Relaxed point defects in P3CuSr4O12 (I-42d)

Each is one defect in a periodic cell, named by the atoms that it adds and removes. Nearby atoms may have rearranged, and its site needn't be the most stable one. Unless it was free, the lattice is the bulk crystal's, which may come from another functional.

Sr in place of one Cu atom (Cu3O48P12Sr17, charge +1), loosely relaxed in r2SCAN:
80
Lattice="10.3264 0 0 0 -10.3264 0 0 0 -10.6911" pbc="T T T"
O 3.084 -7.648 -10.55
O 7.245 -2.676 -10.549
Sr 7.161 -9.506 -10.054
Sr 3.164 -0.826 -10.055
O 10.283 -9.045 -9.843
O 0.045 -1.282 -9.843
O 4.742 -9.058 -9.374
O 5.583 -1.27 -9.375
P 3.931 -7.743 -9.28
P 6.397 -2.583 -9.28
O 4.858 -6.507 -9.205
O 5.471 -3.82 -9.207
O 0.95 -6.012 -9.02
O 9.377 -4.315 -9.02
Sr 7.174 -5.83 -8.56
Sr 3.154 -4.492 -8.56
P 0 -5.164 -8.157
O 3.111 -7.752 -7.977
O 7.215 -2.571 -7.975
O 7.473 -8.152 -7.875
O 2.851 -2.173 -7.876
Cu 5.162 -0.001 -7.863
Sr 0.696 -8.178 -7.717
Sr 9.629 -2.15 -7.712
O 8.778 -10.176 -7.313
O 9.476 -6.103 -7.279
O 0.852 -4.225 -7.279
O 1.547 -0.147 -7.314
P 7.759 -9.151 -6.77
P 2.564 -1.175 -6.771
O 6.431 -9.816 -6.328
O 3.894 -0.512 -6.329
O 6.241 -5.842 -6.218
O 4.087 -4.478 -6.218
Sr 4.237 -8.391 -5.763
Sr 6.087 -1.939 -5.764
O 8.42 -8.547 -5.503
O 1.902 -1.78 -5.504
P 5.163 -5.162 -5.347
Sr -0.001 -0.001 -5.348
O 1.779 -8.424 -5.192
O 8.546 -1.904 -5.189
Sr 8.389 -6.085 -4.932
Sr 1.939 -4.237 -4.932
O 4.483 -6.243 -4.479
O 5.846 -4.087 -4.474
O 0.511 -6.432 -4.37
O 9.818 -3.895 -4.366
P 1.176 -7.76 -3.925
P 9.151 -2.567 -3.923
O 4.225 -9.476 -3.416
O 0.149 -8.777 -3.38
O 10.176 -1.547 -3.381
O 6.103 -0.851 -3.416
Sr 8.175 -9.631 -2.978
Sr 2.149 -0.698 -2.981
O 2.175 -7.472 -2.82
Cu 0.001 -5.164 -2.833
O 8.153 -2.854 -2.818
O 7.753 -7.213 -2.718
O 2.57 -3.111 -2.718
P 5.165 -10.325 -2.538
Sr 4.494 -7.173 -2.136
Sr 5.833 -3.151 -2.133
O 6.011 -9.374 -1.673
O 4.315 -0.948 -1.676
O 6.507 -5.469 -1.485
O 3.822 -4.855 -1.491
P 7.744 -6.396 -1.413
P 2.583 -3.93 -1.415
O 9.058 -5.584 -1.321
O 1.271 -4.745 -1.321
O 1.282 -10.281 -0.852
O 9.042 -0.045 -0.85
Sr 0.823 -7.163 -0.639
Sr 9.505 -3.164 -0.64
O 7.65 -7.245 -0.145
O 2.677 -3.084 -0.145
Cu 5.159 -5.165 -0.001
P -0.001 0 -0.003

Cu in place of one O atom (Cu5O47P12Sr16, charge +1), relaxed in r2SCAN:
80
Lattice="10.3264 0 0 0 -10.3264 0 0 0 -10.6911" pbc="T T T"
P 10.278 -10.311 -10.622
O 1.855 -3.539 -10.617
O 7.216 -3.058 -10.53
Sr 3.227 -1.173 -10.273
Sr 7.116 -9.489 -10.181
O 5.081 -6.789 -9.863
O 9.347 -0.921 -9.823
O 0.705 -9.356 -9.685
O 4.479 -9.213 -9.712
P 3.894 -7.782 -9.607
O 5.646 -1.359 -9.624
P 6.353 -2.712 -9.316
O 5.331 -3.859 -9.098
O 9.397 -4.26 -8.865
O 0.835 -6.09 -8.781
Sr 7.133 -5.819 -8.59
Sr 3.033 -4.587 -8.368
O 3.335 -7.524 -8.199
Cu 5.144 -0.068 -8.134
O 7.449 -8.218 -7.969
P 10.249 -5.153 -7.952
O 7.135 -2.577 -8.004
O 2.862 -2.141 -7.9
Sr 0.938 -8.327 -7.487
Sr 9.475 -1.983 -7.508
O 9.315 -6.041 -7.114
O 0.821 -4.254 -7.073
O 9.059 -9.81 -6.92
O 1.285 -0.472 -6.928
P 7.7 -9.084 -6.729
P 2.632 -1.201 -6.709
O 3.798 -0.186 -6.655
O 6.523 -10.09 -6.642
O 6.05 -5.993 -6.283
O 4.108 -4.396 -6.033
Sr 4.593 -8.285 -5.913
Sr 5.848 -2.041 -5.861
Cu 10.289 -10.279 -5.423
O 7.72 -8.326 -5.39
O 2.181 -7.927 -5.342
P 5.18 -5.202 -5.278
O 2.621 -1.909 -5.344
O 8.258 -2.31 -5.226
Sr 8.286 -5.945 -4.895
Sr 1.921 -4.189 -4.795
O 6.095 -4.237 -4.492
O 0.506 -6.437 -4.261
O 4.513 -6.208 -4.32
O 9.839 -3.899 -4.15
P 1.34 -7.733 -4.089
P 9.159 -2.514 -4.008
O 10.193 -1.358 -3.997
O 0.435 -8.967 -3.88
O 4.397 -9.419 -3.611
O 6.122 -0.956 -3.59
Sr 8.38 -9.636 -3.194
Sr 2.053 -0.625 -3.138
O 2.196 -7.615 -2.794
Cu 0.032 -5.326 -2.684
P 5.231 -0.047 -2.737
O 8.027 -7.188 -2.609
O 8.459 -2.452 -2.643
O 2.009 -3.02 -2.427
Sr 4.788 -7.374 -2.161
Sr 6.152 -3.109 -2.175
Cu 2.264 -5.948 -1.906
O 4.284 -0.896 -1.88
O 6.162 -9.501 -1.844
O 6.537 -5.535 -1.51
P 7.853 -6.31 -1.363
O 9.085 -5.342 -1.259
P 2.486 -3.94 -1.286
O 4.03 -3.698 -1.089
O 9.386 -9.458 -0.866
O 0.959 -0.805 -0.752
Sr 9.656 -3.054 -0.439
Sr 0.34 -7.259 -0.218
O 2.89 -7.557 -0.056
O 7.898 -7.107 -0.051
Cu 4.753 -5.153 -0.103

Cu in place of one O atom (Cu5O47P12Sr16, charge -1), loosely relaxed in r2SCAN:
80
Lattice="10.3264 0 0 0 -10.3264 0 0 0 -10.6911" pbc="T T T"
P 10.248 -10.265 -10.656
O 7.289 -2.626 -10.673
Cu 3.385 -6.612 -10.568
Sr 7.088 -9.56 -10.238
Sr 3.134 -0.787 -10.153
O 0.705 -9.256 -9.81
O 9.414 -0.879 -9.778
O 4.725 -9.138 -9.59
O 5.476 -1.418 -9.512
P 6.477 -2.598 -9.377
O 5.713 -3.94 -9.24
P 3.77 -8.001 -9.013
O 9.881 -4.04 -8.965
O 0.729 -6.282 -8.906
Sr 6.965 -6.084 -8.551
Sr 3.28 -4.366 -8.546
O 4.655 -7.042 -8.12
P 0.076 -5.173 -8.059
O 7.286 -2.393 -8.095
O 2.882 -8.751 -7.986
O 7.751 -8.373 -8.038
Cu 5.16 -0.059 -8.024
O 2.595 -2.062 -7.943
Sr 0.592 -8.365 -7.471
Sr 9.648 -2.019 -7.498
O 9.238 -5.788 -7.259
O 1.139 -4.596 -7.102
O 8.978 -10.068 -6.744
P 7.765 -9.109 -6.693
O 1.302 -0.363 -6.742
P 2.548 -1.28 -6.619
O 6.44 -9.889 -6.518
O 3.89 -0.534 -6.436
O 4.395 -4.093 -6.307
O 6.335 -5.755 -6.224
Sr 4.315 -8.363 -5.935
Sr 5.992 -1.979 -5.849
O 7.942 -8.205 -5.469
P 5.257 -5.022 -5.43
Cu 0.026 -10.313 -5.254
O 8.325 -2.443 -5.313
O 2.347 -2.105 -5.34
O 2.008 -7.93 -5.247
Sr 8.41 -5.782 -4.883
O 4.317 -6.059 -4.779
Sr 2.121 -4.431 -4.776
O 5.97 -4.149 -4.383
O 10.027 -3.824 -4.215
O 0.4 -6.442 -4.114
P 9.116 -2.588 -4.008
P 1.241 -7.732 -3.943
O 9.904 -1.273 -3.769
O 0.326 -8.972 -3.732
O 4.307 -9.319 -3.598
O 6.065 -0.843 -3.558
Sr 8.264 -9.507 -3.212
Sr 1.947 -0.692 -3.131
O 8.273 -2.803 -2.753
P 5.153 -10.245 -2.717
O 2.103 -7.604 -2.681
O 7.915 -7.107 -2.671
Cu 0.107 -5.092 -2.626
Sr 4.589 -6.924 -2.488
O 3.617 -4.372 -2.435
O 1.627 -2.937 -2.339
Sr 5.884 -3.04 -2.141
O 4.212 -0.813 -1.875
O 6.072 -9.38 -1.832
O 6.571 -5.345 -1.577
P 2.504 -3.871 -1.486
P 7.773 -6.282 -1.382
O 9.076 -5.461 -1.165
O 1.536 -5.01 -1.044
O 9.299 -9.484 -0.903
O 0.927 -0.774 -0.777
Sr 9.678 -3.053 -0.583
Sr 0.529 -7.189 -0.512
O 3.041 -3.15 -0.239
O 7.595 -7.143 -0.125
Cu 5.085 -5.182 -0.106

Cu in place of one O atom (Cu5O47P12Sr16, charge -3), loosely relaxed in r2SCAN:
80
Lattice="10.3264 0 0 0 -10.3264 0 0 0 -10.6911" pbc="T T T"
P 10.098 0.001 -10.61
O 7.283 -2.804 -10.522
Sr 7.078 -9.605 -10.265
Sr 3.196 -0.892 -10.105
O 0.298 -9.058 -9.945
O 9.303 -0.841 -9.593
O 5.586 -1.347 -9.487
O 5.104 -8.685 -9.158
P 6.46 -2.631 -9.239
P 3.688 -7.901 -8.974
O 5.584 -3.859 -9.015
O 0.949 -6.115 -8.857
O 9.916 -3.981 -8.898
Sr 6.574 -6.258 -8.771
Sr 3.231 -4.465 -8.518
O 2.872 -8.902 -8.074
O 7.789 -8.38 -7.996
P 0.121 -5.122 -8.007
O 7.296 -2.369 -7.98
O 2.54 -2.103 -7.959
Cu 5.154 -0.042 -8.011
O 4.171 -6.786 -7.899
Sr 0.485 -8.354 -7.618
Sr 9.651 -1.988 -7.396
O 9.299 -5.88 -7.334
O 1.065 -4.491 -6.965
O 1.308 -0.341 -6.779
O 8.986 -10.002 -6.558
P 7.753 -9.061 -6.627
P 2.528 -1.306 -6.643
O 3.897 -0.599 -6.487
O 6.443 -9.864 -6.445
O 6.368 -5.569 -6.444
O 4.346 -4.026 -6.195
Sr 4.142 -8.441 -5.944
Sr 6.004 -1.979 -5.805
O 1.797 -7.828 -5.542
P 5.295 -5.023 -5.506
O 7.859 -8.093 -5.442
O 2.299 -2.095 -5.366
O 8.357 -2.403 -5.209
Cu 0.253 0 -5.161
Sr 8.369 -5.675 -5.002
O 4.447 -6.16 -4.914
Sr 2.179 -4.385 -4.689
O 6.05 -4.269 -4.381
O 0.26 -6.355 -4.277
P 1.226 -7.552 -4.149
O 10.098 -3.732 -4.134
P 9.169 -2.519 -3.91
O 4.308 -9.531 -3.662
O 0.453 -8.824 -3.683
O 9.939 -1.192 -3.68
O 6.213 -0.897 -3.58
Sr 8.315 -9.482 -3.296
O 2.29 -7.173 -3.143
Sr 2.037 -0.366 -2.792
O 7.985 -7.115 -2.709
Cu 0.048 -5.125 -2.67
O 8.327 -2.782 -2.661
P 5.246 -0.021 -2.75
Sr 4.84 -6.93 -2.625
O 3.672 -4.47 -2.414
O 1.977 -2.711 -2.447
Sr 5.908 -3.187 -1.999
O 6.129 -9.366 -1.947
O 4.443 -0.982 -1.854
P 2.601 -3.773 -1.55
O 6.671 -5.41 -1.522
P 7.859 -6.351 -1.377
O 1.411 -4.704 -1.164
O 9.177 -5.566 -1.109
O 9.132 -9.935 -1.048
Cu 3.326 -8.558 -0.578
Sr 1.007 -7.021 -0.506
Sr 9.645 -3.103 -0.486
O 0.893 -0.9 -0.475
O 7.654 -7.274 -0.169
O 3.179 -3.205 -0.248
Cu 3.964 -6.377 -0.015

Cu in place of one O atom (Cu5O47P12Sr16, charge -2, atomic moments summing to 0.4 μB), loosely relaxed in r2SCAN:
80
Lattice="10.3264 0 0 0 -10.3264 0 0 0 -10.6911" pbc="T T T"
P 10.225 -10.273 -10.684
O 7.293 -2.74 -10.638
Cu 3.472 -6.867 -10.546
Sr 7.118 -9.574 -10.253
Sr 3.174 -0.686 -10.127
O 0.622 -9.223 -9.841
O 9.383 -0.879 -9.797
O 4.859 -9.128 -9.464
O 5.54 -1.397 -9.54
P 6.476 -2.622 -9.349
O 5.65 -3.909 -9.161
O 9.936 -3.987 -8.967
O 0.756 -6.236 -8.916
P 3.904 -7.997 -8.845
Sr 6.922 -6.117 -8.555
Sr 3.227 -4.428 -8.598
O 7.75 -8.403 -8.056
P 0.076 -5.146 -8.064
O 7.301 -2.394 -8.077
O 2.583 -2.075 -7.959
Cu 5.205 -0.132 -7.978
O 2.954 -8.838 -7.937
O 4.811 -7.195 -7.835
Sr 0.63 -8.363 -7.543
Sr 9.651 -1.993 -7.506
O 9.208 -5.762 -7.314
O 1.111 -4.597 -7.062
O 1.317 -0.349 -6.767
O 9.006 -10.033 -6.73
P 7.771 -9.1 -6.695
P 2.538 -1.304 -6.63
O 6.478 -9.921 -6.469
O 3.904 -0.608 -6.41
O 6.383 -5.546 -6.265
O 4.284 -4.12 -6.268
Sr 4.278 -8.473 -5.826
Sr 5.99 -2.017 -5.843
O 7.92 -8.157 -5.496
O 1.925 -7.88 -5.386
P 5.232 -5.002 -5.43
O 2.275 -2.105 -5.355
O 8.329 -2.403 -5.291
Cu 0.058 -0.023 -5.261
Sr 8.376 -5.739 -4.918
O 4.406 -6.133 -4.794
Sr 2.131 -4.415 -4.748
O 5.88 -4.102 -4.354
O 0.322 -6.389 -4.249
O 10.025 -3.778 -4.194
P 1.177 -7.666 -4.075
P 9.114 -2.546 -3.982
O 0.283 -8.907 -3.81
O 9.895 -1.228 -3.736
O 6.045 -0.853 -3.558
O 4.207 -9.411 -3.525
Sr 8.241 -9.481 -3.257
Sr 1.956 -0.565 -3.087
O 2.073 -7.483 -2.861
P 5.14 -10.289 -2.678
O 7.917 -7.104 -2.703
Cu 0.067 -5.109 -2.677
O 8.258 -2.776 -2.739
Sr 4.533 -6.959 -2.475
O 1.807 -2.826 -2.468
O 3.604 -4.466 -2.372
Sr 5.849 -3.08 -2.092
O 6.064 -9.373 -1.856
O 4.266 -0.874 -1.795
O 6.568 -5.371 -1.573
P 2.502 -3.807 -1.519
P 7.776 -6.304 -1.396
O 9.073 -5.48 -1.178
O 1.365 -4.791 -1.106
O 9.292 -9.56 -0.99
O 0.948 -0.791 -0.739
Sr 0.701 -7.144 -0.573
Sr 9.672 -3.074 -0.571
O 7.606 -7.184 -0.153
O 3.033 -3.125 -0.249
Cu 5.054 -5.283 -0.063

Cu in place of one Sr atom (Cu5O48P12Sr15, charge -1), loosely relaxed in r2SCAN:
80
Lattice="10.3264 0 0 0 -10.3264 0 0 0 -10.6911" pbc="T T T"
Cu 5.154 -5.205 -10.67
O 7.205 -2.723 -10.609
Sr 7.191 -9.576 -10.218
O 0.723 -9.198 -10.202
Sr 3.17 -0.686 -10.194
O 9.642 -0.927 -9.705
O 4.916 -9.016 -9.504
O 5.484 -1.335 -9.523
P 3.974 -7.791 -9.381
P 6.373 -2.59 -9.332
O 5.537 -3.883 -9.155
O 4.757 -6.484 -9.097
O 9.446 -4.276 -8.854
O 1.075 -5.928 -8.614
Sr 7.224 -5.903 -8.52
Sr 3.123 -4.365 -8.528
O 3.063 -8.064 -8.181
O 7.576 -8.268 -7.985
O 7.181 -2.409 -8.044
O 2.728 -2.007 -7.993
Cu 5.227 -0.014 -8.002
P 0.022 -5.089 -7.894
Sr 0.659 -8.266 -7.758
Sr 9.556 -2.02 -7.489
O 9.432 -6.033 -7.074
O 0.769 -4.082 -6.99
O 9 -9.954 -6.897
O 1.345 -0.263 -6.93
P 7.75 -9.063 -6.688
P 2.575 -1.182 -6.712
O 6.479 -9.927 -6.454
O 3.874 -0.359 -6.507
O 6.116 -5.969 -6.201
O 4.209 -4.264 -6.203
Sr 4.339 -8.29 -5.919
Sr 5.896 -2.011 -5.82
O 7.948 -8.22 -5.43
O 1.947 -7.855 -5.356
O 2.372 -1.995 -5.429
Cu 0.003 -0.047 -5.424
P 5.14 -5.144 -5.34
O 8.249 -2.467 -5.279
Sr 1.941 -4.374 -4.757
Sr 8.364 -5.852 -4.727
O 4.26 -6.112 -4.52
O 5.964 -4.216 -4.424
O 9.948 -3.856 -4.103
P 1.198 -7.818 -4.026
O 0.383 -6.503 -3.97
P 9.089 -2.593 -3.994
O 0.299 -9.056 -3.894
O 9.962 -1.311 -3.88
O 4.326 -9.396 -3.648
O 6.017 -0.956 -3.516
Sr 8.249 -9.599 -3.262
Sr 1.982 -0.745 -3.194
O 2.139 -7.839 -2.793
P 5.138 -10.306 -2.709
O 8.245 -2.674 -2.715
O 7.836 -7.223 -2.635
O 2.504 -3.107 -2.612
Sr 4.493 -7.178 -2.23
Cu 0.427 -5.753 -2.171
Sr 5.894 -3.158 -2.122
O 6.051 -9.423 -1.838
O 4.173 -0.795 -1.83
O 6.393 -5.561 -1.521
O 3.802 -4.891 -1.515
P 7.716 -6.382 -1.354
O 8.895 -5.419 -1.252
P 2.644 -3.888 -1.294
O 9.148 -9.907 -1.035
Cu 1.456 -8.152 -1.004
O 1.315 -4.587 -0.945
O 0.961 -0.946 -0.894
Sr 9.551 -3.192 -0.529
O 7.581 -7.208 -0.069
O 3.012 -3.026 -0.082
P 10.271 -0.075 -0.129
O 3.273 -7.673 -0.041

Cu in place of one P atom (Cu5O48P11Sr16, charge -4), loosely relaxed in r2SCAN:
80
Lattice="10.3264 0 0 0 -10.3264 0 0 0 -10.6911" pbc="T T T"
O 3.27 -7.308 -10.618
O 7.055 -3.018 -10.616
Sr 7.416 -9.483 -10.239
Sr 2.914 -0.842 -10.23
Cu -0.001 -0.001 -10.106
O 1.515 -9.255 -9.741
O 8.808 -1.07 -9.738
O 4.801 -8.986 -9.573
O 5.514 -1.35 -9.566
P 4.045 -7.664 -9.351
P 6.279 -2.667 -9.348
O 5.017 -6.474 -9.133
O 5.314 -3.863 -9.129
O 0.764 -6.169 -8.839
O 9.562 -4.156 -8.841
Sr 7.235 -5.739 -8.542
Sr 3.091 -4.589 -8.543
Cu 5.202 -10.316 -8.121
O 3.253 -7.693 -8.028
P 0 -5.162 -7.965
O 7.072 -2.635 -8.026
O 7.545 -8.162 -7.9
O 2.79 -2.167 -7.903
Sr 0.889 -8.474 -7.688
Sr 9.437 -1.853 -7.687
O 9.309 -5.91 -7.083
O 1.017 -4.412 -7.085
O 9.019 -9.842 -6.802
O 1.311 -0.491 -6.811
P 7.72 -9.023 -6.652
P 2.616 -1.303 -6.658
O 6.489 -9.976 -6.551
O 3.841 -0.345 -6.563
O 6.161 -5.945 -6.22
O 4.163 -4.388 -6.221
Sr 4.475 -8.318 -5.892
Sr 5.846 -2.009 -5.89
O 2.097 -7.839 -5.355
P 5.162 -5.166 -5.351
O 8.23 -2.483 -5.354
Cu 0.014 -10.324 -5.349
O 7.773 -8.243 -5.335
O 2.564 -2.082 -5.34
Sr 8.314 -5.876 -4.815
Sr 2.011 -4.449 -4.818
O 4.382 -6.165 -4.479
O 5.941 -4.164 -4.482
O 0.378 -6.485 -4.191
O 9.946 -3.842 -4.189
P 1.297 -7.735 -4.054
P 9.029 -2.589 -4.052
O 0.451 -9.015 -3.879
O 9.879 -1.311 -3.88
O 4.354 -9.35 -3.615
O 5.966 -0.98 -3.615
Sr 8.464 -9.475 -2.984
Sr 1.864 -0.854 -2.98
O 2.144 -7.571 -2.794
O 8.182 -2.752 -2.793
O 7.793 -7.086 -2.66
O 2.54 -3.242 -2.661
P 5.162 -0.001 -2.74
Cu 0.001 -5.159 -2.626
Sr 4.531 -7.228 -2.159
Sr 5.795 -3.101 -2.158
O 6.124 -9.501 -1.869
O 4.203 -0.824 -1.864
O 6.434 -5.385 -1.611
O 3.894 -4.944 -1.61
P 7.696 -6.255 -1.367
P 2.633 -4.071 -1.367
O 8.964 -5.404 -1.186
O 1.365 -4.92 -1.187
O 9.304 -9.02 -0.949
O 1.025 -1.312 -0.945
Sr 0.771 -7.483 -0.497
Sr 9.553 -2.841 -0.496
O 7.433 -7.008 -0.065
O 2.898 -3.319 -0.066
Cu 5.163 -5.166 -0.012

Cu in place of one P atom (Cu5O48P11Sr16, charge -3, atomic moments summing to 0.9 μB), loosely relaxed in r2SCAN:
80
Lattice="10.3264 0 0 0 -10.3264 0 0 0 -10.6911" pbc="T T T"
O 3.259 -7.319 -10.619
O 7.065 -3.002 -10.619
Cu -0.001 0 -10.613
Sr 7.34 -9.503 -10.209
Sr 2.988 -0.822 -10.201
O 1.41 -9.277 -9.815
O 8.915 -1.047 -9.812
O 4.787 -8.994 -9.576
O 5.526 -1.342 -9.567
P 4.032 -7.667 -9.351
P 6.291 -2.663 -9.348
O 4.993 -6.474 -9.121
O 5.339 -3.864 -9.119
O 0.791 -6.147 -8.834
O 9.533 -4.178 -8.834
Sr 7.228 -5.77 -8.528
Sr 3.1 -4.56 -8.53
Cu 5.194 -10.316 -8.106
O 3.231 -7.731 -8.037
P 0 -5.162 -7.955
O 7.094 -2.597 -8.035
O 7.552 -8.178 -7.907
O 2.786 -2.153 -7.91
Sr 0.885 -8.444 -7.695
Sr 9.44 -1.883 -7.692
O 9.33 -5.945 -7.08
O 0.996 -4.378 -7.083
O 1.291 -0.475 -6.861
O 9.041 -9.858 -6.849
P 7.738 -9.043 -6.662
P 2.599 -1.284 -6.668
O 6.504 -9.99 -6.554
O 3.827 -0.333 -6.565
O 6.142 -5.974 -6.212
O 4.182 -4.357 -6.213
Sr 4.464 -8.312 -5.877
Sr 5.859 -2.017 -5.876
O 7.819 -8.276 -5.338
O 2.072 -7.857 -5.345
P 5.162 -5.165 -5.345
O 8.255 -2.465 -5.342
O 2.516 -2.049 -5.342
Cu 0.023 -0.002 -5.35
Sr 8.308 -5.888 -4.812
Sr 2.018 -4.437 -4.813
O 4.353 -6.145 -4.478
O 5.972 -4.183 -4.479
O 0.366 -6.49 -4.169
O 9.959 -3.836 -4.166
P 1.284 -7.74 -4.037
P 9.043 -2.583 -4.034
O 0.438 -9.025 -3.851
O 9.891 -1.3 -3.848
O 4.343 -9.357 -3.6
O 5.975 -0.973 -3.602
Sr 8.442 -9.476 -2.981
Sr 1.887 -0.852 -2.976
O 2.132 -7.571 -2.778
O 8.194 -2.751 -2.775
P 5.161 0 -2.728
O 7.787 -7.114 -2.646
Cu 0 -5.161 -2.617
O 2.543 -3.213 -2.647
Sr 4.523 -7.221 -2.164
Sr 5.802 -3.106 -2.163
O 6.122 -9.5 -1.854
O 4.204 -0.825 -1.848
O 6.451 -5.382 -1.602
O 3.879 -4.945 -1.603
P 7.684 -6.289 -1.351
P 2.645 -4.039 -1.352
O 8.981 -5.478 -1.152
O 1.349 -4.85 -1.155
O 9.285 -8.96 -0.867
O 1.041 -1.369 -0.863
Sr 0.795 -7.35 -0.482
Sr 9.529 -2.975 -0.48
O 7.383 -7.043 -0.06
O 2.946 -3.285 -0.06
Cu 5.163 -5.167 -0.008

P in place of one O atom (Cu4O47P13Sr16, charge +1), loosely relaxed in r2SCAN:
80
Lattice="10.3264 0 0 0 -10.3264 0 0 0 -10.6911" pbc="T T T"
Cu 4.637 -5.573 -10.647
O 7.236 -2.721 -10.649
Sr 7.206 -9.563 -10.165
Sr 3.164 -0.797 -10.186
O 0.944 -9.328 -9.875
O 9.48 -0.839 -9.783
O 5.414 -3.946 -9.464
O 5.505 -1.386 -9.498
O 4.854 -9.116 -9.356
P 6.332 -2.695 -9.413
P 4.068 -7.813 -9.13
O 4.989 -6.539 -9.03
O 9.481 -4.237 -8.921
O 0.87 -6.096 -8.827
Sr 7.258 -5.775 -8.512
Sr 3.093 -4.357 -8.467
O 7.098 -2.713 -8.081
P 0.001 -5.137 -7.993
O 2.713 -2.021 -7.978
O 7.575 -8.248 -7.944
O 3.227 -7.908 -7.87
Cu 5.248 -0.162 -7.945
Sr 0.766 -8.294 -7.503
Sr 9.521 -2.008 -7.52
O 9.378 -5.974 -7.117
O 0.917 -4.241 -7.139
O 9.042 -9.921 -6.853
O 1.329 -0.322 -6.852
P 7.754 -9.075 -6.669
P 2.571 -1.23 -6.673
O 6.517 -10.002 -6.489
O 3.873 -0.409 -6.467
O 6.16 -5.968 -6.26
O 4.351 -4.16 -6.28
Sr 4.447 -8.399 -5.804
Sr 5.93 -2.046 -5.787
O 7.863 -8.268 -5.37
P 5.192 -5.124 -5.421
O 2.385 -2.059 -5.402
Cu 0.021 -10.294 -5.338
O 2.028 -7.948 -5.339
O 8.301 -2.416 -5.308
Sr 2.042 -4.427 -4.855
Sr 8.316 -5.869 -4.841
O 4.211 -6.069 -4.697
O 6.013 -4.298 -4.404
O 0.334 -6.501 -4.23
O 10 -3.838 -4.222
P 1.253 -7.745 -4.032
P 9.125 -2.573 -4.023
O 0.389 -9.016 -3.78
O 9.983 -1.296 -3.832
O 4.326 -9.481 -3.538
O 6.094 -0.973 -3.488
Sr 8.33 -9.569 -3.176
Sr 2.033 -0.737 -3.167
O 2.143 -7.513 -2.822
Cu 0.092 -5.17 -2.751
O 8.299 -2.744 -2.747
Sr 4.761 -7.168 -2.598
O 7.67 -7.15 -2.611
O 2.43 -3.139 -2.615
P 5.201 -0.053 -2.636
Sr 5.94 -3.173 -2.099
O 6.111 -9.475 -1.777
O 4.277 -0.931 -1.772
O 3.839 -4.799 -1.495
P 7.668 -6.31 -1.321
O 6.34 -5.536 -1.281
O 8.889 -5.365 -1.34
P 2.523 -3.944 -1.325
O 1.247 -4.806 -1.179
O 9.413 -9.419 -0.868
O 0.923 -0.873 -0.855
Sr 9.594 -3.077 -0.53
Sr 0.283 -7.07 -0.44
P 3.165 -7.271 -0.207
P 0.034 -10.278 0
O 7.804 -7.145 -0.033
O 2.668 -3.15 -0.029

P in place of one O atom (Cu4O47P13Sr16, charge -1), loosely relaxed in r2SCAN:
80
Lattice="10.3264 0 0 0 -10.3264 0 0 0 -10.6911" pbc="T T T"
O 7.177 -2.719 -10.685
P 10.214 -10.314 -10.644
Sr 7.062 -9.491 -10.198
Sr 3.118 -0.858 -10.207
O 9.32 -0.95 -9.842
O 0.656 -9.38 -9.704
O 5.565 -1.194 -9.585
P 6.374 -2.535 -9.394
O 5.419 -3.712 -9.217
P 4.082 -7.682 -8.976
O 4.554 -6.175 -9.004
O 9.568 -4.094 -8.994
O 0.747 -6.126 -8.899
Sr 7.011 -6.084 -8.541
Sr 3.076 -4.324 -8.518
O 5.37 -8.393 -8.425
P 10.267 -5.106 -8.074
O 7.224 -2.385 -8.124
O 7.998 -8.358 -7.955
O 2.648 -1.995 -7.965
Cu 5.2 -0.064 -8.04
O 3.037 -7.777 -7.849
Sr 0.65 -8.276 -7.485
Sr 9.612 -1.999 -7.546
O 9.216 -5.836 -7.223
O 0.909 -4.322 -7.152
O 1.382 -0.257 -6.801
O 9.094 -10.107 -6.664
P 2.598 -1.193 -6.659
P 7.893 -9.135 -6.641
O 6.58 -9.93 -6.485
O 3.927 -0.409 -6.512
O 4.337 -4.145 -6.294
O 6.074 -6.05 -6.23
Sr 4.444 -8.357 -5.895
Sr 5.991 -2.026 -5.899
O 8.028 -8.243 -5.395
P 5.144 -5.121 -5.426
O 2.428 -2.026 -5.386
O 2.038 -8.005 -5.296
O 8.344 -2.472 -5.322
Cu 0.148 -0.038 -5.237
Sr 8.296 -5.848 -4.892
Sr 2.015 -4.41 -4.87
O 4.143 -6.016 -4.672
O 6.026 -4.302 -4.46
O 0.328 -6.514 -4.298
O 10.014 -3.879 -4.189
P 1.254 -7.737 -4.02
P 9.127 -2.623 -4.015
O 9.973 -1.347 -3.766
O 0.408 -9.004 -3.692
O 4.341 -9.464 -3.558
O 6.062 -1.012 -3.647
Sr 8.345 -9.566 -3.199
Sr 2.038 -0.711 -3.091
O 2.112 -7.422 -2.803
O 8.264 -2.823 -2.769
O 7.71 -7.172 -2.651
Cu 10.303 -5.304 -2.716
P 5.222 -0.1 -2.73
O 2.248 -3.113 -2.637
Sr 4.629 -7.125 -2.506
Sr 5.903 -3.158 -2.148
O 6.21 -9.613 -1.881
O 4.307 -1.016 -1.885
O 3.818 -4.764 -1.688
O 6.407 -5.464 -1.441
P 2.506 -3.98 -1.405
P 7.668 -6.351 -1.349
O 8.964 -5.516 -1.233
O 1.286 -4.902 -1.199
O 9.325 -9.449 -0.873
O 0.873 -0.838 -0.793
Sr 9.549 -3.13 -0.571
Sr 0.763 -7.247 -0.504
P 3.558 -8.329 -0.141
O 7.566 -7.179 -0.065
Cu 4.73 -5.471 -0.091
O 2.67 -3.189 -0.105
